Relaxed structures: I4/mcm Cr5B3(112) on R-3m Bi2Te2S(0001)

2 cells of Cr5B3(112) on 6 of Bi2Te2S(0001), with [1-10] along [10-10]; the film is strained by +2.6% and −3.5% in the plane and +0.5% along its normal. The learned potential PET-MAD placed the film on the substrate, for up to three pairs of terminations. DFT then relaxed up to 6 Å on each side of the interface, with the rest of the substrate held and the rest of the film rigid, and the same atoms of each slab alone.

The strained slab of I4/mcm Cr5B3(112) alone (48 B and 80 Cr atoms), relaxed in r2SCAN+rVV10:
128
Lattice="0 7.3771 0 -12.7776 0 0 0 0 25.6" pbc="T T F"
B -11.696 5.208 7.051
B -5.308 5.208 7.051
B -11.696 6.89 7.051
B -5.308 6.89 7.051
Cr -7.233 6.049 7.22
Cr -0.845 6.049 7.22
B -8.441 0.442 7.308
B -2.053 0.442 7.308
B -8.441 4.279 7.308
B -2.053 4.279 7.308
Cr -9.706 6.049 7.375
Cr -3.317 6.049 7.375
B -11.163 2.361 7.786
B -4.774 2.361 7.786
Cr -6.448 1.081 7.988
Cr -0.059 1.081 7.988
Cr -6.448 3.641 7.988
Cr -0.059 3.641 7.988
Cr -8.865 2.36 8.198
Cr -2.477 2.36 8.198
Cr -10.422 0.539 8.402
Cr -4.033 0.539 8.402
Cr -10.422 4.183 8.402
Cr -4.033 4.183 8.402
Cr -12.057 6.049 9.038
Cr -5.669 6.049 9.038
Cr -8.116 4.807 9.32
Cr -1.727 4.807 9.32
Cr -8.116 7.291 9.32
Cr -1.727 7.291 9.32
B -9.895 6.049 9.421
B -3.506 6.049 9.421
Cr -11.309 2.361 9.975
Cr -4.92 2.36 9.975
B -12.505 0.526 10.117
B -6.117 0.526 10.117
B -9.329 1.486 10.087
B -2.94 1.486 10.087
B -9.329 3.234 10.087
B -2.94 3.234 10.087
B -12.506 4.195 10.117
B -6.117 4.195 10.117
Cr -7.332 2.36 10.257
Cr -0.944 2.36 10.257
B -8.785 6.049 10.863
B -2.396 6.049 10.863
Cr -10.511 4.766 10.965
Cr -4.122 4.766 10.965
Cr -10.511 7.332 10.965
Cr -4.122 7.332 10.965
Cr -6.57 6.049 11.248
Cr -0.181 6.049 11.248
Cr -8.124 0.522 11.637
Cr -1.735 0.522 11.637
Cr -8.123 4.198 11.637
Cr -1.734 4.198 11.637
Cr -9.66 2.36 12.042
Cr -3.271 2.36 12.042
Cr -12.143 1.101 12.25
Cr -5.754 1.101 12.25
Cr -12.142 3.622 12.251
Cr -5.753 3.622 12.251
B -7.488 2.36 12.432
B -1.099 2.36 12.432
Cr -8.904 6.048 12.994
Cr -2.515 6.048 12.994
B -10.124 0.514 13.147
B -3.735 0.514 13.147
B -10.123 4.206 13.147
B -3.734 4.206 13.147
B -6.929 5.169 13.148
B -0.541 5.169 13.148
B -6.929 6.929 13.149
B -0.54 6.929 13.149
Cr -11.344 6.049 13.3
Cr -4.955 6.049 13.3
B -12.775 2.36 13.842
B -6.386 2.36 13.842
Cr -8.126 1.098 14.034
Cr -1.737 1.098 14.034
Cr -8.125 3.622 14.034
Cr -1.736 3.622 14.034
Cr -10.607 2.361 14.239
Cr -4.218 2.361 14.239
Cr -12.133 4.209 14.65
Cr -5.744 4.209 14.65
Cr -12.134 0.513 14.651
Cr -5.745 0.513 14.651
Cr -7.317 6.05 15.073
Cr -0.928 6.05 15.073
Cr -9.767 4.807 15.298
Cr -3.378 4.807 15.298
Cr -9.768 7.293 15.298
Cr -3.379 7.293 15.298
B -11.502 6.05 15.47
B -5.113 6.05 15.47
Cr -6.546 2.362 15.961
Cr -0.157 2.362 15.961
B -7.766 0.522 16.145
B -1.377 0.522 16.145
B -7.769 4.199 16.15
B -1.381 4.199 16.15
B -10.956 1.482 16.157
B -4.567 1.482 16.157
B -10.955 3.241 16.156
B -4.566 3.241 16.156
Cr -9.005 2.361 16.307
Cr -2.616 2.361 16.307
Cr -12.156 4.753 17.004
Cr -5.768 4.753 17.004
B -10.445 6.049 17.015
B -4.056 6.049 17.015
Cr -12.154 7.345 17.006
Cr -5.765 7.345 17.006
Cr -8.21 6.052 17.225
Cr -1.821 6.052 17.225
Cr -9.653 0.526 17.639
Cr -3.265 0.526 17.639
Cr -9.654 4.197 17.637
Cr -3.265 4.197 17.637
Cr -11.348 2.365 17.996
Cr -4.959 2.365 17.996
Cr -7.371 1.264 18.13
Cr -0.983 1.264 18.13
Cr -7.372 3.462 18.132
Cr -0.984 3.462 18.132
B -9.199 2.362 18.508
B -2.81 2.362 18.508
